Relaxed structures: Pbcn MgNb2O6(010) on P3221 SiO2(10-11)

1 cell of MgNb2O6(010) on 2 of SiO2(10-11), with [001] along [1-210]; the film is strained by −2.8% and −3.4% in the plane and +3.3% along its normal. The learned potential PET-MAD placed the film on the substrate, for up to three pairs of terminations. DFT then relaxed up to 6 Å on each side of the interface, with the rest of the substrate held and the rest of the film rigid, and the same atoms of each slab alone.

The interface (14 Mg, 28 Nb, 156 O and 36 Si atoms), relaxed in r2SCAN+rVV10:
234
Lattice="4.874 0 0 0 13.6808 0 0 0 53.76" pbc="T T F"
O 4.256 2.595 6.545
O 1.819 9.435 6.545
Si 3.633 3.105 7.838
Si 1.196 9.945 7.838
O 3.651 4.836 8.037
O 1.214 11.677 8.037
O 2.072 2.795 8.225
O 4.509 9.635 8.225
Si 3.029 5.871 9
Si 0.592 12.712 9
O 1.151 0.482 9.096
O 3.588 7.322 9.096
O 4.458 2.668 9.233
O 2.021 9.509 9.233
Si 1.095 2.146 9.287
Si 3.532 8.986 9.287
O 1.733 5.514 9.842
O 4.17 12.354 9.842
O 1.631 2.411 10.794
O 4.068 9.251 10.794
Si 1.123 5.906 11.316
Si 3.56 12.747 11.316
O 3.544 0.659 11.419
O 4.487 5.304 11.411
O 1.107 7.499 11.419
O 2.05 12.145 11.411
Si 2.595 1.862 11.945
Si 0.158 8.702 11.945
O 2.075 5.252 12.432
O 4.512 12.092 12.432
O 3.544 3.045 12.491
O 1.107 9.886 12.491
Si 3.569 4.657 12.617
Si 1.132 11.497 12.617
O 1.675 1.264 13.127
O 4.112 8.105 13.127
O 4.112 5.041 14.086
O 1.675 11.881 14.086
Si 1.132 1.648 14.596
Si 3.569 8.488 14.596
O 1.107 3.26 14.722
O 3.544 10.1 14.722
O 4.529 1.033 14.791
O 2.092 7.874 14.791
Si 0.173 4.455 15.267
Si 2.61 11.295 15.267
O 2.092 1.036 15.744
O 4.529 7.876 15.744
O 1.107 5.65 15.812
O 3.544 12.49 15.812
Si 3.569 0.421 15.939
Si 1.132 7.262 15.939
O 4.112 3.869 16.449
O 1.675 10.709 16.449
O 4.112 0.805 17.407
O 1.675 7.645 17.407
Si 3.569 4.253 17.917
Si 1.132 11.093 17.917
O 3.544 5.864 18.044
O 1.107 12.705 18.044
O 2.092 3.638 18.112
O 4.529 10.478 18.112
Si 0.173 0.219 18.589
Si 2.61 7.059 18.589
O 1.107 1.414 19.134
O 4.529 3.641 19.066
O 3.544 8.255 19.134
O 2.092 10.481 19.066
Si 1.132 3.026 19.261
Si 3.569 9.866 19.261
O 1.675 6.474 19.77
O 4.112 13.314 19.77
O 1.675 3.41 20.729
O 4.112 10.25 20.729
Si 3.761 0.004 21.319
O 3.611 1.613 21.289
Si 1.174 6.829 21.275
O 1.062 8.433 21.423
O 4.601 6.188 21.552
Si 2.659 2.782 21.845
O 2.41 12.974 21.804
Si 0.155 9.671 21.919
O 3.581 3.963 22.412
O 2.168 6.238 22.405
O 1.151 10.816 22.424
O 4.839 13.203 22.416
Si 3.605 5.551 22.652
Si 1.288 12.375 22.788
O 1.667 2.179 22.941
O 3.971 9.258 23.058
O 4.381 1.818 24.233
O 4.037 5.77 24.193
Si 1.001 2.438 24.373
O 1.56 12.427 24.399
O 1.859 8.964 24.587
Si 3.42 9.368 24.557
O 1.026 4.013 24.756
O 3.555 10.86 25.184
Si 0.283 5.342 25.28
O 1.958 1.635 25.408
O 1.328 6.575 25.447
O 4.298 8.355 25.443
Si 3.535 1.308 25.528
Si 2.625 12.125 25.595
O 3.646 13.373 25.624
Si 1.012 8.148 25.701
O 4.328 2.089 26.686
O 4.605 5.156 26.817
O 1.975 11.858 27.129
O 1.283 8.688 27.185
O 3.59 9.517 27.94
O 1.817 2.551 27.989
O 3.647 0.195 28.119
O 2.263 6.538 28.108
Mg 0.46 10.323 28.088
Nb 0.335 1.611 28.333
Nb 0.557 5.922 28.384
Nb 2.702 8.35 28.912
Nb 2.733 12.605 28.909
O 1.159 0.063 29.301
O 4.395 7.165 29.331
Mg 2.636 3.519 29.417
O 4.352 11.656 29.373
O 0.955 4.63 29.537
O 4.309 2.532 29.593
O 1.191 9.278 29.632
O 1.904 11.656 30.614
O 3.543 9.131 30.68
O 3.535 0.039 30.785
O 3.456 4.722 30.777
O 1.834 7.048 30.801
O 1.85 2.457 30.899
Nb 0.284 12.54 31.088
Mg 0.21 3.583 31.172
Nb 0.278 8.284 31.187
Nb 2.706 1.317 31.992
Nb 2.686 5.799 32.003
Mg 2.698 10.412 32.062
O 1.106 0.145 32.312
O 4.284 6.955 32.344
O 4.382 11.468 32.304
O 1.057 9.321 32.423
O 4.288 2.272 32.472
O 1.088 4.851 32.464
O 1.869 2.292 33.663
O 3.522 4.83 33.663
O 3.477 9.317 33.721
O 1.912 11.484 33.72
O 3.546 0.186 33.762
O 1.845 6.936 33.761
Mg 0.258 10.401 34.005
Nb 0.255 1.397 34.125
Nb 0.264 5.727 34.125
Nb 2.699 8.235 34.922
Nb 2.689 12.568 34.92
Mg 2.696 3.561 35.044
O 1.106 0.091 35.284
O 4.348 2.474 35.329
O 1.039 4.642 35.326
O 4.276 7.023 35.286
O 1.082 9.131 35.386
O 4.303 11.667 35.385
O 3.517 9.13 36.6
O 1.868 11.669 36.599
O 3.544 0.094 36.696
O 1.911 2.476 36.66
O 3.476 4.644 36.657
O 1.839 7.022 36.699
Mg 0.257 3.56 36.943
Nb 0.262 8.236 37.06
Nb 0.251 12.564 37.06
Nb 2.691 1.392 37.859
Nb 2.701 5.727 37.861
Mg 2.693 10.4 37.981
O 1.107 0.189 38.22
O 4.282 6.934 38.22
O 4.303 2.295 38.326
O 1.084 4.83 38.322
O 1.039 9.316 38.264
O 4.349 11.484 38.263
O 1.869 2.292 39.537
O 3.522 4.83 39.537
O 3.546 0.186 39.636
O 1.845 6.936 39.635
O 3.477 9.317 39.596
O 1.912 11.484 39.594
Mg 0.258 10.401 39.879
Nb 0.255 1.397 39.999
Nb 0.264 5.727 39.999
Nb 2.699 8.235 40.796
Nb 2.689 12.568 40.795
Mg 2.696 3.561 40.918
O 1.106 0.091 41.158
O 4.348 2.474 41.203
O 1.039 4.642 41.2
O 4.276 7.023 41.161
O 1.082 9.131 41.26
O 4.303 11.667 41.26
O 3.561 0.099 42.549
O 1.912 2.486 42.515
O 3.475 4.631 42.519
O 3.525 9.14 42.461
O 1.861 11.659 42.459
O 1.823 7.017 42.55
Mg 0.256 3.557 42.83
Nb 0.247 8.233 42.952
Nb 0.266 12.566 42.951
Nb 2.731 1.41 43.689
Nb 2.657 5.71 43.691
Mg 2.693 10.399 43.829
O 1.165 0.19 44.105
O 4.223 6.932 44.108
O 1.067 9.283 44.148
O 4.322 11.514 44.146
O 4.307 2.31 44.224
O 1.079 4.809 44.222
O 3.653 0.181 45.386
O 1.86 2.293 45.395
O 3.529 4.826 45.398
O 1.736 6.936 45.386
O 3.587 9.349 45.392
O 1.802 11.451 45.392
Nb 0.299 1.369 45.937
Nb 0.219 5.746 45.938
Mg 0.256 10.4 45.966
Nb 2.698 8.179 46.421
Nb 2.693 12.617 46.421
Mg 2.695 3.557 46.599
O 1.3 0.136 47.085
O 4.238 2.392 47.071
O 1.156 4.727 47.072
O 4.095 6.983 47.086
O 1.429 9.161 47.222
O 3.962 11.635 47.221

The slab of P3221 SiO2(10-11) alone (72 O and 36 Si atoms), relaxed in r2SCAN+rVV10:
108
Lattice="4.874 0 0 0 13.6808 0 0 0 34.56" pbc="T T F"
O 4.256 2.595 6.848
O 1.819 9.435 6.848
Si 3.633 3.105 8.141
Si 1.196 9.945 8.141
O 3.651 4.836 8.34
O 1.214 11.677 8.34
O 2.072 2.795 8.529
O 4.509 9.635 8.529
Si 3.029 5.871 9.303
Si 0.592 12.712 9.303
O 1.151 0.482 9.399
O 3.588 7.322 9.399
O 4.458 2.668 9.537
O 2.021 9.509 9.537
Si 1.095 2.146 9.59
Si 3.532 8.986 9.59
O 1.733 5.514 10.146
O 4.17 12.354 10.146
O 1.631 2.411 11.098
O 4.068 9.251 11.098
Si 1.123 5.906 11.62
Si 3.56 12.747 11.62
O 3.544 0.659 11.723
O 4.487 5.304 11.715
O 1.107 7.499 11.723
O 2.05 12.145 11.715
Si 2.595 1.862 12.249
Si 0.158 8.702 12.249
O 2.075 5.252 12.735
O 4.512 12.092 12.735
O 3.544 3.045 12.794
O 1.107 9.886 12.794
Si 3.569 4.657 12.921
Si 1.132 11.497 12.921
O 1.675 1.264 13.431
O 4.112 8.105 13.431
O 4.112 5.041 14.389
O 1.675 11.881 14.389
Si 1.132 1.648 14.899
Si 3.569 8.488 14.899
O 1.107 3.26 15.026
O 3.544 10.1 15.026
O 4.529 1.033 15.094
O 2.092 7.874 15.094
Si 0.173 4.455 15.571
Si 2.61 11.295 15.571
O 2.092 1.036 16.047
O 4.529 7.876 16.047
O 1.107 5.65 16.116
O 3.544 12.49 16.116
Si 3.569 0.421 16.242
Si 1.132 7.262 16.242
O 4.112 3.869 16.752
O 1.675 10.709 16.752
O 4.112 0.805 17.711
O 1.675 7.645 17.711
Si 3.569 4.253 18.221
Si 1.132 11.093 18.221
O 3.544 5.864 18.347
O 1.107 12.705 18.347
O 2.092 3.638 18.416
O 4.529 10.478 18.416
Si 0.173 0.219 18.892
Si 2.61 7.059 18.892
O 1.107 1.414 19.437
O 4.529 3.641 19.369
O 3.544 8.255 19.437
O 2.092 10.481 19.369
Si 1.132 3.026 19.564
Si 3.569 9.866 19.564
O 1.675 6.474 20.074
O 4.112 13.314 20.074
O 1.675 3.41 21.032
O 4.112 10.25 21.032
Si 3.505 0.065 21.5
Si 1.067 6.905 21.5
O 3.54 1.658 21.598
O 1.102 8.499 21.598
O 4.418 6.372 21.655
O 1.981 13.213 21.655
Si 2.617 2.839 22.231
Si 0.18 9.68 22.232
O 3.594 4.077 22.638
O 1.158 10.918 22.637
O 1.945 6.167 22.712
O 4.382 13.007 22.712
Si 3.503 5.66 22.769
Si 1.066 12.5 22.769
O 1.751 2.352 23.449
O 4.188 9.194 23.45
O 4.468 1.713 24.246
O 4.146 6.059 24.237
O 2.032 8.553 24.247
O 1.709 12.899 24.237
Si 0.932 2.49 24.944
Si 3.371 9.33 24.945
O 1.079 4.186 24.98
Si 0.61 5.649 24.98
O 3.517 11.026 24.98
Si 3.047 12.489 24.981
Si 3.704 1.535 25.684
Si 1.268 8.375 25.685
O 2.162 1.85 25.825
O 4.599 8.69 25.827
O 1.31 6.693 25.91
O 3.747 13.534 25.91
O 4.772 2.45 26.435
O 2.336 9.289 26.437

The strained slab of Pbcn MgNb2O6(010) alone (14 Mg, 28 Nb and 84 O atoms), relaxed in r2SCAN+rVV10:
126
Lattice="4.874 0 0 0 13.6808 0 0 0 33.6" pbc="T T F"
O 1.881 8.779 7.037
O 4.226 11.25 7.036
O 3.942 2.014 7.189
O 2.167 4.335 7.189
O 4.081 6.609 7.183
O 2.028 13.421 7.182
Mg 0.617 3.174 7.654
Nb 0.613 7.8 7.842
Nb 0.621 12.229 7.84
Nb 3.014 0.98 8.318
Nb 3.095 5.368 8.318
Mg 3.054 10.015 8.296
O 1.45 1.91 8.864
O 4.66 4.439 8.864
O 1.575 6.553 8.872
O 4.601 8.961 8.877
O 1.508 11.068 8.876
O 4.535 13.476 8.871
O 3.871 1.919 10.043
O 2.239 4.429 10.043
O 2.239 8.89 10.11
O 3.869 11.139 10.11
O 3.966 6.549 10.15
O 2.144 13.481 10.15
Mg 0.618 10.016 10.432
Nb 0.582 1.028 10.565
Nb 0.654 5.321 10.566
Nb 3.063 7.844 11.309
Nb 3.047 12.185 11.31
Mg 3.055 3.174 11.435
O 1.399 2.099 11.743
O 4.709 4.25 11.743
O 1.488 6.637 11.711
O 4.622 13.394 11.71
O 4.658 8.756 11.799
O 1.451 11.276 11.798
O 2.228 8.747 13.005
O 3.882 11.285 13.004
O 3.837 2.091 13.062
O 2.271 4.258 13.061
O 3.906 6.641 13.103
O 2.204 13.391 13.102
Mg 0.617 3.175 13.346
Nb 0.614 7.852 13.466
Nb 0.624 12.182 13.466
Nb 3.059 1.009 14.263
Nb 3.048 5.342 14.262
Mg 3.055 10.016 14.385
O 1.466 6.546 14.625
O 4.636 13.478 14.628
O 1.441 1.905 14.727
O 4.663 4.441 14.726
O 4.708 8.929 14.67
O 1.398 11.097 14.667
O 3.876 1.904 15.941
O 2.227 4.443 15.94
O 3.903 6.549 16.037
O 2.271 8.931 16.001
O 3.835 11.099 15.998
O 2.198 13.477 16.04
Mg 0.616 10.015 16.284
Nb 0.621 1.01 16.401
Nb 0.611 5.339 16.401
Nb 3.05 7.847 17.2
Nb 3.06 12.181 17.202
Mg 3.053 3.174 17.322
O 1.398 2.09 17.606
O 4.708 4.258 17.605
O 1.466 6.643 17.561
O 4.641 13.389 17.562
O 4.662 8.75 17.667
O 1.444 11.285 17.663
O 3.837 2.091 18.937
O 2.271 4.258 18.935
O 2.228 8.747 18.879
O 3.882 11.285 18.878
O 3.906 6.641 18.978
O 2.204 13.391 18.976
Mg 0.617 3.175 19.22
Nb 0.614 7.852 19.34
Nb 0.624 12.182 19.341
Nb 3.059 1.009 20.138
Nb 3.048 5.342 20.136
Mg 3.055 10.016 20.26
O 1.466 6.546 20.499
O 4.708 8.929 20.545
O 1.398 11.097 20.541
O 4.636 13.478 20.502
O 1.441 1.905 20.601
O 4.663 4.441 20.601
O 3.885 1.914 21.802
O 2.22 4.433 21.8
O 3.921 6.554 21.89
O 2.271 8.941 21.856
O 3.834 11.086 21.86
O 2.182 13.472 21.892
Mg 0.616 10.012 22.171
Nb 0.606 1.007 22.293
Nb 0.626 5.34 22.292
Nb 3.09 7.865 23.03
Nb 3.016 12.164 23.032
Mg 3.052 3.173 23.17
O 1.524 6.644 23.447
O 4.582 13.387 23.45
O 1.427 2.057 23.489
O 4.681 4.288 23.487
O 4.667 8.764 23.565
O 1.438 11.264 23.564
O 3.946 2.123 24.733
O 2.161 4.225 24.733
O 4.013 6.636 24.727
O 2.219 8.748 24.737
O 3.888 11.281 24.739
O 2.096 13.391 24.727
Mg 0.616 3.174 25.308
Nb 0.658 7.823 25.279
Nb 0.578 12.201 25.279
Nb 3.057 0.953 25.762
Nb 3.052 5.392 25.762
Mg 3.054 10.012 25.94
O 1.659 6.591 26.426
O 4.598 8.847 26.412
O 1.515 11.182 26.413
O 4.454 13.438 26.427
O 1.789 1.935 26.563
O 4.321 4.409 26.562

The interface (14 Mg, 28 Nb, 156 O and 36 Si atoms), relaxed in r2SCAN+rVV10:
234
Lattice="4.874 0 0 0 13.6808 0 0 0 53.76" pbc="T T F"
O 3.217 0.142 7.235
O 0.78 6.982 7.235
O 3.18 5.485 7.382
O 0.743 12.325 7.382
Si 2.142 6.693 7.845
Si 4.579 13.533 7.845
O 1.702 3.316 7.967
O 4.139 10.157 7.967
Si 2.88 4.304 8.425
Si 0.443 11.144 8.425
O 0.51 1.047 8.579
O 2.947 7.887 8.579
Si 0.67 2.579 8.972
O 4.133 3.442 8.989
Si 3.107 9.419 8.972
O 1.696 10.282 8.989
O 1.983 5.482 9.424
O 4.42 12.323 9.424
O 1.455 2.608 10.422
O 3.892 9.449 10.422
O 3.413 0.697 10.793
Si 1.172 5.924 10.814
O 0.976 7.538 10.793
Si 3.609 12.764 10.814
O 4.59 5.261 11.015
O 2.153 12.101 11.015
Si 2.519 1.904 11.432
Si 0.082 8.745 11.432
O 3.544 3.045 12.011
O 2.13 5.372 11.99
O 1.107 9.886 12.011
O 4.567 12.213 11.99
Si 3.569 4.657 12.137
Si 1.132 11.497 12.137
O 1.675 1.264 12.647
O 4.112 8.105 12.647
O 4.112 5.041 13.606
O 1.675 11.881 13.606
Si 1.132 1.648 14.116
Si 3.569 8.488 14.116
O 1.107 3.26 14.242
O 3.544 10.1 14.242
O 4.529 1.033 14.311
O 2.092 7.874 14.311
Si 0.173 4.455 14.787
Si 2.61 11.295 14.787
O 2.092 1.036 15.264
O 1.107 5.65 15.332
O 4.529 7.876 15.264
O 3.544 12.49 15.332
Si 3.569 0.421 15.459
Si 1.132 7.262 15.459
O 4.112 3.869 15.969
O 1.675 10.709 15.969
O 4.112 0.805 16.927
O 1.675 7.645 16.927
Si 3.569 4.253 17.437
Si 1.132 11.093 17.437
O 2.092 3.638 17.632
O 3.544 5.864 17.564
O 4.529 10.478 17.632
O 1.107 12.705 17.564
Si 0.173 0.219 18.109
Si 2.61 7.059 18.109
O 4.529 3.641 18.585
O 2.092 10.481 18.585
O 1.107 1.414 18.654
O 3.544 8.255 18.654
Si 1.132 3.026 18.78
Si 3.569 9.866 18.78
O 1.675 6.474 19.29
O 4.112 13.314 19.29
O 1.675 3.41 20.249
O 4.112 10.25 20.249
Si 3.55 0.008 20.749
Si 1.228 6.844 20.808
O 3.535 1.619 20.898
O 1.139 8.463 20.862
O 2.065 13.075 20.896
O 4.693 6.156 21.169
Si 2.593 2.812 21.432
Si 0.2 9.654 21.399
O 2.254 6.332 21.943
O 4.505 13.061 21.893
O 3.515 3.983 22.037
O 1.113 10.854 21.973
Si 1.123 12.473 22.065
Si 3.643 5.584 22.261
O 1.607 2.192 22.563
O 4.128 9.044 22.555
O 1.711 12.907 23.498
O 4.035 5.843 23.814
Si 1.065 2.583 24.02
Si 3.573 9.432 24.008
O 1.124 4.184 24.198
O 2.128 8.738 24.19
O 3.462 11.027 24.16
O 4.441 2.014 24.261
Si 2.526 12.219 24.724
Si 0.173 5.271 24.971
O 4.55 8.798 25.122
O 1.971 1.883 25.176
O 3.551 13.393 25.249
Si 1.151 8.185 25.317
Si 3.482 1.333 25.361
O 1.095 6.567 25.395
O 1.418 11.648 25.752
O 4.442 4.561 26.272
O 3.954 1.739 26.888
O 1.542 8.621 26.862
O 3.848 11.129 27.131
O 2.142 4.05 27.241
O 3.796 6.86 27.317
O 1.888 13.603 27.324
Mg 0.463 3.133 27.438
Nb 0.495 12.036 27.424
Nb 0.384 7.655 28.076
Nb 3.121 5.165 28.161
Nb 2.962 0.851 28.412
Mg 2.966 10.079 28.52
O 1.314 11.072 28.713
O 4.516 13.406 28.697
O 1.585 6.392 28.775
O 1.393 1.942 28.874
O 4.651 4.321 28.901
O 4.543 9.008 28.981
O 3.83 1.911 30.016
O 2.291 4.408 30.017
O 4.078 6.606 30.046
O 2.152 8.842 30.038
O 3.758 11.103 30.142
O 2.16 13.487 30.108
Mg 0.582 10.078 30.426
Nb 0.579 1.05 30.465
Nb 0.69 5.258 30.503
Nb 3.059 7.818 31.241
Nb 3.042 12.223 31.325
Mg 3.054 3.156 31.416
O 1.378 2.076 31.704
O 4.71 4.253 31.719
O 1.52 6.622 31.655
O 4.623 13.393 31.655
O 4.626 8.753 31.778
O 1.426 11.292 31.771
O 3.829 2.085 33.026
O 2.264 4.253 33.024
O 2.221 8.741 32.968
O 3.874 11.279 32.968
O 3.898 6.635 33.067
O 2.197 13.385 33.066
Mg 0.61 3.169 33.31
Nb 0.606 7.846 33.429
Nb 0.616 12.176 33.43
Nb 3.051 1.003 34.227
Nb 3.041 5.337 34.225
Mg 3.047 10.01 34.349
O 1.458 6.54 34.589
O 4.7 8.923 34.634
O 1.391 11.091 34.63
O 4.628 13.472 34.591
O 1.434 1.899 34.691
O 4.655 4.435 34.69
O 3.869 1.899 35.905
O 2.219 4.437 35.904
O 3.895 6.543 36.001
O 2.263 8.925 35.965
O 3.828 11.093 35.962
O 2.191 13.471 36.004
Mg 0.608 10.009 36.247
Nb 0.613 1.004 36.365
Nb 0.603 5.333 36.364
Nb 3.042 7.841 37.164
Nb 3.053 12.176 37.165
Mg 3.045 3.168 37.286
O 1.458 6.638 37.524
O 4.633 13.384 37.525
O 1.391 2.084 37.569
O 4.7 4.252 37.568
O 4.655 8.744 37.63
O 1.436 11.279 37.627
O 2.221 8.741 38.842
O 3.874 11.279 38.842
O 3.829 2.085 38.9
O 2.264 4.253 38.899
O 3.898 6.635 38.941
O 2.197 13.385 38.94
Mg 0.61 3.169 39.184
Nb 0.606 7.846 39.304
Nb 0.616 12.176 39.304
Nb 3.051 1.003 40.101
Nb 3.041 5.337 40.099
Mg 3.047 10.01 40.223
O 1.458 6.54 40.463
O 4.7 8.923 40.508
O 1.391 11.091 40.505
O 4.628 13.472 40.465
O 1.434 1.899 40.565
O 4.655 4.435 40.564
O 3.877 1.908 41.766
O 2.213 4.427 41.764
O 2.264 8.935 41.82
O 3.826 11.08 41.823
O 3.913 6.548 41.853
O 2.175 13.466 41.855
Mg 0.608 10.006 42.134
Nb 0.598 1.001 42.257
Nb 0.618 5.334 42.255
Nb 3.083 7.859 42.994
Nb 3.009 12.159 42.996
Mg 3.045 3.167 43.134
O 1.517 6.639 43.41
O 4.574 13.381 43.413
O 1.419 2.051 43.452
O 4.673 4.283 43.45
O 4.659 8.759 43.528
O 1.431 11.258 43.527
O 3.938 2.117 44.696
O 2.153 4.22 44.696
O 4.005 6.63 44.691
O 2.211 8.742 44.7
O 3.881 11.275 44.702
O 2.088 13.385 44.691
Nb 0.65 7.818 45.242
Nb 0.57 12.195 45.242
Mg 0.608 3.168 45.271
Nb 3.05 0.947 45.725
Nb 3.045 5.386 45.725
Mg 3.046 10.007 45.903
O 1.652 6.585 46.39
O 4.59 8.841 46.376
O 1.508 11.176 46.377
O 4.446 13.432 46.391
O 1.781 1.929 46.527
O 4.313 4.403 46.526
